Relaxed structures: Pm-3m Ti3InN(111) on P4/mbm Nb3B2(100)

2 cells of Ti3InN(111) on 3 of Nb3B2(100), with [10-1] along [010]; the film is strained by +4.8% and −3.6% in the plane and −0.4% along its normal. The learned potential PET-MAD placed the film on the substrate, for up to three pairs of terminations. DFT then relaxed up to 6 Å on each side of the interface, with the rest of the substrate held and the rest of the film rigid, and the same atoms of each slab alone.

The interface (24 B, 10 In, 10 N, 36 Nb and 30 Ti atoms), relaxed in r2SCAN+rVV10:
110
Lattice="0 6.195 0 -9.867 0 0 0 0 38.4" pbc="T T F"
Nb -6.579 0.138 7.357
Nb -3.29 0.138 7.357
Nb -0.001 0.138 7.357
B -6.578 2.314 8.176
B -3.289 2.314 8.176
B 0 2.314 8.176
Nb -8.221 4.157 8.433
Nb -4.932 4.157 8.433
Nb -1.643 4.157 8.433
Nb -8.222 1.044 9.317
Nb -4.933 1.044 9.317
Nb -1.644 1.044 9.317
B -6.579 5.496 9.698
B -3.29 5.496 9.698
B -0.001 5.496 9.698
Nb -6.578 3.108 10.387
Nb -3.289 3.108 10.387
Nb 0 3.108 10.387
B -6.578 0.637 11.075
B -3.289 0.637 11.075
B 0 0.637 11.075
Nb -8.222 5.087 11.497
Nb -4.933 5.087 11.497
Nb -1.644 5.087 11.497
Nb -8.222 1.992 12.397
Nb -4.933 1.992 12.397
Nb -1.644 1.992 12.397
B -6.578 3.752 12.83
B -3.289 3.752 12.83
B 0 3.752 12.83
Nb -6.578 0 13.484
Nb -3.289 0 13.484
Nb 0 0 13.484
B -9.863 2.454 14.136
B -6.576 2.454 14.145
B -3.29 2.453 14.139
Nb -8.226 4.221 14.609
Nb -4.928 4.219 14.611
Nb -1.642 4.225 14.615
Nb -8.224 1.111 15.452
Nb -4.93 1.109 15.454
Nb -1.641 1.097 15.454
B -6.582 5.544 15.99
B -3.264 5.533 15.951
B -0.021 5.538 15.956
Nb -6.579 3.123 16.61
Nb -3.279 3.099 16.584
Nb -0.006 3.111 16.579
B -9.862 0.685 17.143
B -3.288 0.671 17.145
B -6.576 0.68 17.246
Nb -8.26 5.204 17.721
Nb -4.901 5.193 17.706
Nb -1.646 5.122 17.835
Nb -1.63 1.827 18.465
Nb -8.176 2.036 18.466
Nb -4.96 2.002 18.482
B -0.082 3.536 18.915
B -3.233 3.553 18.911
B -6.577 4.064 18.895
Ti -6.533 0.011 20.097
Ti -4.34 4.645 20.513
Ti -8.93 4.547 20.574
In -1.694 0.026 20.701
Ti -9.305 1.671 20.735
Ti -1.711 3.4 20.691
In -6.63 2.869 20.83
Ti -4.073 1.532 20.857
N -5.144 6.176 21.73
N -0.104 3.235 21.923
In -8.324 0.052 22.968
Ti -5.916 4.672 23.001
Ti -3.452 6.167 23.022
Ti -5.83 1.49 23.125
Ti -0.97 1.641 23.088
Ti -8.323 3.119 23.112
In -3.41 3.179 23.054
Ti -0.915 4.753 23.089
N -1.803 0.072 24.242
N -6.674 3.137 24.243
In -5.069 0.049 25.455
Ti -0.138 0.05 25.451
Ti -7.533 1.601 25.453
Ti -2.602 1.6 25.46
Ti -5.071 3.147 25.451
In -0.135 3.146 25.455
Ti -7.535 4.697 25.46
Ti -2.599 4.698 25.453
N -8.369 0.055 26.655
N -3.435 3.152 26.655
Ti -6.73 0.053 27.845
In -1.803 0.057 27.813
In -6.736 3.154 27.813
Ti -1.796 3.15 27.845
Ti -9.192 1.596 27.857
Ti -4.258 1.609 27.86
Ti -9.191 4.706 27.86
Ti -4.259 4.694 27.857
N -5.095 0.055 29.06
N -0.161 3.152 29.06
In -8.398 0.059 30.233
In -3.465 3.157 30.233
Ti -5.952 1.598 30.316
Ti -1.022 1.609 30.314
Ti -5.955 4.707 30.314
Ti -1.018 4.695 30.316
Ti -3.533 0.049 30.374
Ti -8.466 3.146 30.374
N -1.778 0.053 31.107
N -6.712 3.15 31.107

The strained slab of Pm-3m Ti3InN(111) alone (10 In, 10 N and 30 Ti atoms), relaxed in r2SCAN+rVV10:
50
Lattice="0 6.195 0 -9.867 0 0 0 0 24" pbc="T T F"
In -1.691 0.036 6.645
In -6.625 3.134 6.645
Ti -6.608 0.031 6.967
Ti -1.675 3.129 6.967
Ti -4.169 1.526 7.084
Ti -9.099 1.644 7.085
Ti -9.103 4.623 7.084
Ti -4.166 4.742 7.085
N -5.049 0.036 8.19
N -0.116 3.134 8.19
In -8.326 0.036 9.33
Ti -5.876 1.591 9.347
Ti -0.94 1.58 9.349
In -3.392 3.134 9.33
Ti -5.874 4.678 9.349
Ti -0.942 4.689 9.346
Ti -3.383 0.039 9.363
Ti -8.316 3.137 9.363
N -1.745 0.037 10.544
N -6.678 3.135 10.544
In -5.052 0.034 11.742
Ti -0.121 0.035 11.739
Ti -7.516 1.585 11.741
Ti -2.584 1.585 11.748
Ti -5.054 3.132 11.739
In -0.118 3.131 11.742
Ti -7.518 4.682 11.748
Ti -2.582 4.683 11.741
N -8.351 0.04 12.942
N -3.418 3.137 12.942
Ti -6.713 0.037 14.133
In -1.785 0.042 14.1
Ti -9.175 1.581 14.144
Ti -4.241 1.593 14.147
In -6.719 3.139 14.1
Ti -1.779 3.135 14.133
Ti -9.174 4.691 14.147
Ti -4.241 4.679 14.144
N -5.078 0.04 15.347
N -0.144 3.137 15.347
In -8.381 0.044 16.52
In -3.448 3.142 16.52
Ti -5.935 1.583 16.603
Ti -1.004 1.594 16.601
Ti -5.938 4.691 16.601
Ti -1.001 4.68 16.603
Ti -3.516 0.033 16.661
Ti -8.449 3.131 16.661
N -1.761 0.037 17.394
N -6.695 3.135 17.394

The interface (24 B, 10 In, 10 N, 36 Nb and 30 Ti atoms), relaxed in r2SCAN+rVV10:
110
Lattice="0 6.195 0 -9.867 0 0 0 0 38.4" pbc="T T F"
Nb -6.579 0.138 7.553
Nb -3.29 0.138 7.553
Nb -0.001 0.138 7.553
B -6.578 2.314 8.371
B -3.289 2.314 8.371
B 0 2.314 8.371
Nb -8.221 4.157 8.628
Nb -4.932 4.157 8.628
Nb -1.643 4.157 8.628
Nb -8.222 1.044 9.512
Nb -4.933 1.044 9.512
Nb -1.644 1.044 9.512
B -6.579 5.496 9.893
B -3.29 5.496 9.893
B -0.001 5.496 9.893
Nb -6.578 3.108 10.582
Nb -3.289 3.108 10.582
Nb 0 3.108 10.582
B -6.578 0.637 11.27
B -3.289 0.637 11.27
B 0 0.637 11.27
Nb -8.222 5.087 11.692
Nb -4.933 5.087 11.692
Nb -1.644 5.087 11.692
Nb -8.222 1.992 12.592
Nb -4.933 1.992 12.592
Nb -1.644 1.992 12.592
B -6.578 3.752 13.025
B -3.289 3.752 13.025
B 0 3.752 13.025
Nb -6.578 0 13.679
Nb -3.289 0 13.679
Nb 0 0 13.679
B -0.002 2.449 14.319
B -6.576 2.454 14.343
B -3.295 2.456 14.338
Nb -8.216 4.227 14.806
Nb -4.936 4.217 14.819
Nb -1.646 4.227 14.8
Nb -1.649 1.109 15.646
Nb -8.221 1.097 15.655
Nb -4.944 1.106 15.673
B -9.848 5.539 16.142
B -6.585 5.524 16.181
B -3.292 5.544 16.176
Nb -9.86 3.098 16.716
Nb -6.594 3.101 16.813
Nb -3.288 3.126 16.788
B -0.021 0.681 17.334
B -6.606 0.683 17.366
B -3.265 0.697 17.409
Nb -1.627 5.189 17.908
Nb -8.222 5.141 17.974
Nb -4.939 5.204 17.993
Nb -8.305 1.833 18.689
Nb -4.866 1.955 18.722
Nb -1.648 1.979 18.708
B -9.844 3.71 18.946
B -3.202 3.93 19.08
B -6.66 3.465 19.184
N -5.13 0.091 19.918
N -0.066 2.717 20.035
Ti -3.192 6.043 20.391
Ti -0.969 4.534 20.788
Ti -5.643 4.567 20.829
Ti -8.223 3.304 20.998
In -8.27 6.093 20.969
Ti -6.029 1.56 21.051
In -3.338 2.797 21.104
Ti -0.785 1.306 21.254
N -1.838 5.992 22.067
N -6.646 3.138 22.241
Ti -2.617 4.517 23.297
Ti -2.537 1.337 23.447
Ti -7.542 1.523 23.399
Ti -5.011 3.006 23.413
In -0.098 3.034 23.413
Ti -7.452 4.65 23.41
Ti -0.142 5.987 23.396
In -5.027 6.136 23.363
N -3.369 3.008 24.574
N -8.35 6.148 24.583
Ti -9.16 1.478 25.797
Ti -4.225 1.479 25.79
In -6.694 3.025 25.792
Ti -1.763 3.026 25.789
Ti -9.158 4.576 25.79
Ti -4.227 4.575 25.797
Ti -6.696 6.123 25.789
In -1.761 6.122 25.792
N -0.117 3.029 26.972
N -5.051 6.127 26.972
Ti -5.863 1.444 28.211
Ti -0.932 1.516 28.212
Ti -8.351 3.028 28.181
In -3.426 3.032 28.155
Ti -0.93 4.542 28.211
Ti -5.866 4.613 28.212
In -8.36 6.129 28.155
Ti -3.418 6.125 28.181
N -6.669 3.031 29.312
N -1.735 6.129 29.312
Ti -2.645 1.426 30.442
Ti -7.577 1.539 30.445
Ti -7.578 4.524 30.442
Ti -2.644 4.636 30.445
Ti -5.179 3.024 30.635
Ti -0.246 6.122 30.635
In -0.196 3.034 30.93
In -5.129 6.132 30.93

The strained slab of Pm-3m Ti3InN(111) alone (10 In, 10 N and 30 Ti atoms), relaxed in r2SCAN+rVV10:
50
Lattice="0 6.195 0 -9.867 0 0 0 0 24" pbc="T T F"
N -0.158 2.983 6.682
N -5.092 6.08 6.682
Ti -0.909 1.399 7.418
Ti -5.842 1.47 7.418
Ti -8.26 2.982 7.402
In -3.379 2.983 7.368
Ti -5.843 4.496 7.418
Ti -0.909 4.567 7.418
In -8.312 6.081 7.368
Ti -3.327 6.08 7.402
N -6.668 2.983 8.644
N -1.734 6.08 8.644
In -0.126 2.983 9.844
In -5.06 6.08 9.844
Ti -7.534 1.443 9.858
Ti -2.601 1.426 9.856
Ti -5.042 2.984 9.869
Ti -7.534 4.524 9.856
Ti -2.6 4.54 9.858
Ti -0.108 6.081 9.869
N -3.405 2.985 11.055
N -8.339 6.082 11.055
Ti -9.183 1.434 12.261
Ti -4.248 1.435 12.254
In -6.717 2.981 12.256
Ti -1.786 2.982 12.252
Ti -9.181 4.532 12.254
Ti -4.25 4.532 12.261
Ti -6.719 6.079 12.252
In -1.783 6.078 12.256
N -0.14 2.985 13.436
N -5.074 6.083 13.436
Ti -8.374 2.984 14.645
In -3.449 2.988 14.619
In -8.383 6.085 14.619
Ti -3.441 6.082 14.645
Ti -5.886 1.401 14.674
Ti -0.955 1.472 14.675
Ti -0.953 4.498 14.674
Ti -5.888 4.569 14.675
N -6.691 2.987 15.776
N -1.758 6.085 15.776
Ti -2.668 1.383 16.906
Ti -7.6 1.495 16.908
Ti -7.601 4.48 16.906
Ti -2.666 4.593 16.908
Ti -5.202 2.98 17.099
Ti -0.269 6.078 17.099
In -0.218 2.99 17.394
In -5.152 6.088 17.394

The interface (24 B, 10 In, 10 N, 36 Nb and 30 Ti atoms), relaxed in r2SCAN+rVV10:
110
Lattice="0 6.195 0 -9.867 0 0 0 0 38.4" pbc="T T F"
Nb -8.223 0.939 7.625
Nb -4.934 0.939 7.625
Nb -1.645 0.939 7.625
B -6.579 5.634 8.118
B -3.29 5.634 8.118
B -0.001 5.634 8.118
Nb -6.577 3.101 8.438
Nb -3.288 3.101 8.438
Nb 0.001 3.101 8.438
B -6.579 0.735 9.302
B -3.29 0.735 9.302
B -0.001 0.735 9.302
Nb -8.222 5.103 9.718
Nb -4.933 5.103 9.718
Nb -1.644 5.103 9.718
Nb -8.221 2.001 10.563
Nb -4.932 2.001 10.563
Nb -1.643 2.001 10.563
B -6.578 3.747 11.006
B -3.289 3.747 11.006
B 0 3.747 11.006
Nb -6.578 0.007 11.677
Nb -3.289 0.007 11.677
Nb 0 0.007 11.677
B -6.578 2.443 12.316
B -3.289 2.443 12.316
B 0 2.443 12.316
Nb -8.223 4.204 12.768
Nb -4.934 4.204 12.768
Nb -1.645 4.204 12.768
Nb -8.223 1.107 13.652
Nb -4.934 1.107 13.652
Nb -1.645 1.107 13.652
B -6.583 5.54 14.123
B -3.284 5.537 14.117
B 0 5.542 14.137
Nb -3.288 3.101 14.743
Nb -9.864 3.102 14.759
Nb -6.579 3.097 14.751
B -6.572 0.648 15.439
B -3.29 0.649 15.423
B -0.005 0.647 15.445
Nb -4.932 5.12 15.842
Nb -8.226 5.12 15.863
Nb -1.646 5.119 15.882
Nb -4.925 1.95 16.727
Nb -8.224 1.978 16.72
Nb -1.636 1.978 16.704
B -6.569 3.802 17.117
B -3.299 3.771 17.087
B -0.005 3.793 17.181
Nb -3.264 0.025 17.921
Nb -6.66 0.073 18.002
Nb -9.806 0.054 18.099
B -6.483 2.477 18.408
B -3.283 2.451 18.4
B -0.045 2.452 18.434
Nb -8.182 4.055 18.768
Nb -1.704 4.12 18.782
Nb -4.946 4.171 18.756
N -8.275 6.08 19.67
N -3.343 3.028 19.813
Ti -4.537 1.269 20.007
Ti -9.05 1.657 20.47
In -1.742 0.022 20.732
In -6.573 3.086 20.945
Ti -6.653 5.968 20.869
Ti -1.728 2.763 21.085
Ti -9.296 4.659 21.056
Ti -3.995 4.592 21.167
N -4.961 0.027 21.97
N -0.017 2.981 22.069
Ti -3.335 0.12 23.227
Ti -5.77 1.566 23.182
Ti -0.79 1.414 23.26
Ti -8.241 3.03 23.275
Ti -0.895 4.546 23.346
In -8.251 6.15 23.289
In -3.32 3.056 23.388
Ti -5.754 4.689 23.391
N -6.617 3.054 24.478
N -1.725 6.152 24.469
Ti -7.467 1.515 25.695
Ti -2.536 1.514 25.703
Ti -5.005 3.062 25.694
In -0.07 3.061 25.697
Ti -7.469 4.612 25.703
Ti -2.534 4.612 25.695
In -5.003 6.158 25.697
Ti -0.072 6.159 25.694
N -3.36 3.066 26.878
N -8.293 6.163 26.878
Ti -9.106 1.481 28.116
Ti -4.175 1.552 28.117
In -6.669 3.068 28.061
Ti -1.727 3.064 28.086
Ti -9.108 4.65 28.117
Ti -4.172 4.578 28.116
Ti -6.66 6.162 28.086
In -1.735 6.165 28.061
N -0.044 3.067 29.217
N -4.978 6.165 29.217
Ti -5.887 1.463 30.347
Ti -0.953 1.575 30.35
Ti -0.954 4.56 30.347
Ti -5.886 4.673 30.35
Ti -8.422 3.061 30.54
Ti -3.488 6.158 30.54
In -3.438 3.071 30.835
In -8.372 6.168 30.835
